Relaxed crystal structures

Nd4Al2O9 (P21/c), relaxed in r2SCAN:
{"group": "P2_1/c", "cell": {"a": 7.76, "b": 10.898, "c": 11.36, "beta": 109.46}, "sites": [["Nd", "4e", 0.0246, 0.1004, 0.289], ["Nd", "4e", 0.1662, 0.6248, 0.571], ["Nd", "4e", 0.3351, 0.1226, 0.9127], ["Nd", "4e", 0.473, 0.5846, 0.188], ["Al", "4e", 0.1518, 0.1905, 0.6199], ["Al", "4e", 0.2759, 0.6925, 0.8707], ["O", "4e", 0.0651, 0.7414, 0.8816], ["O", "4e", 0.0675, 0.0087, 0.8965], ["O", "4e", 0.1403, 0.2287, 0.4685], ["O", "4e", 0.2019, 0.0392, 0.6743], ["O", "4e", 0.268, 0.7226, 0.2366], ["O", "4e", 0.2819, 0.2201, 0.2472], ["O", "4e", 0.2819, 0.5374, 0.8343], ["O", "4e", 0.4188, 0.7348, 0.0187], ["O", "4e", 0.4238, 0.0037, 0.1068]]}

Cd4Ta2O9 (P-3c1), relaxed in r2SCAN:
{"group": "P-3c1", "cell": {"a": 5.554, "c": 14.616}, "sites": [["Ta", "4c", 0, 0, 0.3562], ["Cd", "4d", "1/3", "2/3", 0.0212], ["Cd", "4d", "1/3", "2/3", 0.3008], ["O", "6f", 0.2621, 0, 0.25], ["O", "12g", 0.3234, 0.2933, 0.0879]]}

Cd4Nb2O9 (P-3c1), relaxed in r2SCAN:
{"group": "P-3c1", "cell": {"a": 5.558, "c": 14.585}, "sites": [["Nb", "4c", 0, 0, 0.3571], ["Cd", "4d", "1/3", "2/3", 0.0212], ["Cd", "4d", "1/3", "2/3", 0.2992], ["O", "6f", 0.2629, 0, 0.25], ["O", "12g", 0.3237, 0.2935, 0.0877]]}

Ga4Sb2O9 (Pbam), relaxed in r2SCAN:
{"group": "Pbam", "cell": {"a": 8.041, "b": 8.12, "c": 5.875}, "sites": [["Sb", "4g", 0.1855, 0.1726, 0], ["Ga", "4f", 0, 0.5, 0.2582], ["Ga", "4h", 0.3477, 0.3392, 0.5], ["O", "2b", 0, 0, 0.5], ["O", "8i", 0.3594, 0.2033, 0.2412], ["O", "4h", 0.1274, 0.4013, 0.5], ["O", "4g", 0.1431, 0.4221, 0]]}

Sr4Sb2O9 (P21/c), relaxed in r2SCAN:
{"group": "P2_1/c", "cell": {"a": 10.124, "b": 5.786, "c": 17.922, "beta": 125.05}, "sites": [["Sr", "2a", 0, 0, 0], ["Sr", "2d", 0.5, 0.5, 0], ["Sr", "4e", 0.2554, 0.485, 0.0702], ["Sr", "4e", 0.2521, 0.4856, 0.4029], ["Sr", "4e", 0.244, 0.497, 0.7348], ["Sb", "4e", -0.0061, -0.0021, 0.3301], ["Sb", "4e", 0.5019, -0.0126, 0.1703], ["O", "4e", 0.2194, 0.588, 0.9111], ["O", "4e", 0.2525, 0.5746, 0.2612], ["O", "4e", 0.2774, 0.597, 0.6083], ["O", "4e", 0.0323, 0.2243, 0.9002], ["O", "4e", 0.0373, 0.2112, 0.2501], ["O", "4e", 0.0654, 0.1848, 0.6028], ["O", "4e", 0.4558, 0.1771, 0.0677], ["O", "4e", 0.4483, 0.2208, 0.3742], ["O", "4e", 0.4592, 0.215, 0.7208]]}

Ba4Sb2O9 (C2/c), relaxed in r2SCAN:
{"group": "C2/c", "cell": {"a": 10.306, "b": 5.99, "c": 16.02, "beta": 90.09}, "sites": [["Ba", "4a", 0, 0, 0], ["Ba", "4e", 0, 0.0061, 0.25], ["Ba", "8f", 0.1664, 0.4953, 0.6062], ["Sb", "8f", 0.1668, 0.4948, 0.8281], ["O", "4e", 0, 0.4716, 0.25], ["O", "8f", 0.0688, 0.2717, 0.887], ["O", "8f", 0.1073, 0.2589, 0.3952], ["O", "8f", 0.1756, 0.0515, 0.1097], ["O", "8f", 0.2373, 0.2294, 0.7476]]}

Ba4Sb2O9 (P21/c), relaxed in r2SCAN:
{"group": "P2_1/c", "cell": {"a": 8.527, "b": 6.07, "c": 21.17, "beta": 115.45}, "sites": [["Ba", "4e", 0.0814, 0.0062, 0.8547], ["Ba", "4e", 0.2579, 0.5054, 0.9984], ["Ba", "4e", 0.3171, -0.0026, 0.3249], ["Ba", "4e", 0.4031, 0.0061, 0.1545], ["Sb", "2a", 0, 0, 0], ["Sb", "2b", 0.5, 0, 0], ["Sb", "4e", 0.1701, 0.4976, 0.1572], ["O", "4e", 0.0949, 0.7804, 0.0779], ["O", "4e", 0.0624, 0.0397, 0.3542], ["O", "4e", 0.0461, 0.241, 0.0699], ["O", "4e", 0.2442, 0.4645, 0.503], ["O", "4e", 0.2786, 0.7799, 0.7281], ["O", "4e", 0.2203, 0.2543, 0.7189], ["O", "4e", 0.3626, 0.04, 0.6351], ["O", "4e", 0.3973, 0.7127, 0.4244], ["O", "4e", 0.4348, 0.2681, 0.4298]]}

Cd4Nb2O9 (P3c1), relaxed in r2SCAN:
{"group": "P3c1", "cell": {"a": 5.54, "c": 14.407}, "sites": [["Cd", "2a", 0, 0, 0.988], ["Cd", "2a", 0, 0, 0.2595], ["Cd", "2c", "2/3", "1/3", 0.0895], ["Cd", "2b", "1/3", "2/3", 0.4317], ["Nb", "2b", "1/3", "2/3", 0.1491], ["Nb", "2c", "2/3", "1/3", 0.319], ["O", "6d", 0.0698, 0.3755, 0.0634], ["O", "6d", 0.7109, 0.6545, 0.3806], ["O", "6d", 0.3998, 0.0061, 0.7234]]}

Sr4Sb2O9 (P21/c), relaxed in r2SCAN:
{"group": "P2_1/n", "cell": {"a": 5.796, "b": 5.892, "c": 25.447, "beta": 88.84}, "sites": [["Sb", "2a", 0, 0, 0], ["Sb", "2d", 0, 0, 0.5], ["Sb", "4e", 0.0076, -0.0006, 0.1674], ["Sr", "4e", 0.009, -0.0016, 0.3329], ["Sr", "4e", 0.484, 0.0412, 0.0829], ["Sr", "4e", 0.494, 0.0404, 0.4159], ["Sr", "4e", 0.4806, 0.0406, 0.7493], ["O", "4e", 0.5702, 0.4869, 0.0723], ["O", "4e", 0.5879, 0.4778, 0.4263], ["O", "4e", 0.5986, 0.4615, 0.7404], ["O", "4e", 0.2228, 0.273, 0.0151], ["O", "4e", 0.2394, 0.3098, 0.3565], ["O", "4e", 0.2202, 0.3321, 0.6757], ["O", "4e", 0.1729, 0.2681, 0.144], ["O", "4e", 0.2265, 0.2757, 0.4859], ["O", "4e", 0.1713, 0.2786, 0.8201]]}

Cd4Sb2O9 (P-3c1), relaxed in r2SCAN:
{"group": "P-3c1", "cell": {"a": 5.575, "c": 14.579}, "sites": [["Sb", "4c", 0, 0, 0.3535], ["Cd", "4d", "1/3", "2/3", 0.0238], ["Cd", "4d", "1/3", "2/3", 0.3054], ["O", "6f", 0.2621, 0, 0.25], ["O", "12g", 0.3292, 0.2975, 0.089]]}

Sr4Sb2O9 (P21/c), relaxed in r2SCAN:
{"group": "P2_1/c", "cell": {"a": 8.27, "b": 5.916, "c": 19.408, "beta": 114.97}, "sites": [["Sr", "4e", 0.0737, 0.0324, 0.832], ["Sr", "4e", 0.247, 0.5454, 0.9901], ["Sr", "4e", 0.3409, 0.0032, 0.3334], ["Sr", "4e", 0.4229, 0.0446, 0.1674], ["Sb", "2a", 0, 0, 0], ["Sb", "2b", 0.5, 0, 0], ["Sb", "4e", 0.169, 0.5084, 0.1606], ["O", "4e", 0.0216, 0.7244, 0.0657], ["O", "4e", 0.0416, 0.0213, 0.3195], ["O", "4e", 0.042, 0.2057, 0.0897], ["O", "4e", 0.2643, 0.5191, 0.5253], ["O", "4e", 0.2721, 0.722, 0.7206], ["O", "4e", 0.2914, 0.1931, 0.7467], ["O", "4e", 0.3478, 0.0352, 0.624], ["O", "4e", 0.366, 0.6573, 0.4042], ["O", "4e", 0.4217, 0.2168, 0.4474]]}

Sr4Sb2O9 (P321), relaxed in r2SCAN:
{"group": "P321", "cell": {"a": 9.915, "c": 8.096}, "sites": [["Sr", "6g", 0.0131, 0.6763, 0.2548], ["Sr", "3f", 0.3159, 0, 0.5], ["Sr", "3e", 0.3411, 0, 0], ["Sb", "2d", "1/3", "2/3", 0.0727], ["Sb", "2d", "1/3", "2/3", 0.4361], ["Sb", "2c", 0, 0, 0.3204], ["O", "6g", 0.8254, 0.5217, 0.0306], ["O", "6g", 0.1769, 0.0022, 0.2193], ["O", "6g", 0.1684, 0.5281, 0.2534], ["O", "6g", 0.6993, 0.1783, 0.4622], ["O", "3f", 0.8507, 0, 0.5]]}
